Relaxed crystal structures

La2Rh (R-3m), relaxed in r2SCAN:
{"group": "R-3m", "cell": {"a": 4.258, "c": 18.462}, "sites": [["La", "6c", 0, 0, 0.2526], ["Rh", "3a", 0, 0, 0]]}

La2Rh (Pnma), relaxed in r2SCAN:
{"group": "Pnma", "cell": {"a": 7.262, "b": 5.431, "c": 8.65}, "sites": [["La", "4c", 0.1267, 0.25, 0.3919], ["La", "4c", 0.0114, 0.25, 0.838], ["Rh", "4c", 0.2527, 0.25, 0.0527]]}

Y2Rh (Pnma), no spin, relaxed in r2SCAN:
{"group": "Pnma", "cell": {"a": 7.146, "b": 4.739, "c": 8.707}, "sites": [["Y", "4c", 0.1398, 0.25, 0.4149], ["Y", "4c", 0.0099, 0.25, 0.8372], ["Rh", "4c", 0.2426, 0.25, 0.0864]]}

Ru2GeP (P21/c), relaxed in r2SCAN:
{"group": "P2_1/c", "cell": {"a": 6.257, "b": 6.281, "c": 5.702, "beta": 90.07}, "sites": [["Ru", "4e", 0.1002, 0.2061, 0.491], ["Ru", "4e", 0.3517, 0.6985, 0.0106], ["Ge", "4e", 0.3769, 0.0667, 0.1876], ["P", "4e", 0.1276, 0.5542, 0.3055]]}

Ru2GeP (P21/m), relaxed in r2SCAN:
{"group": "P2_1/m", "cell": {"a": 5.715, "b": 3.042, "c": 6.423, "beta": 90.73}, "sites": [["Ru", "2e", 0.004, 0.25, 0.2261], ["Ru", "2e", 0.5096, 0.25, 0.3111], ["P", "2e", 0.1964, 0.25, 0.56], ["Ge", "2e", 0.6947, 0.25, 0.9476]]}
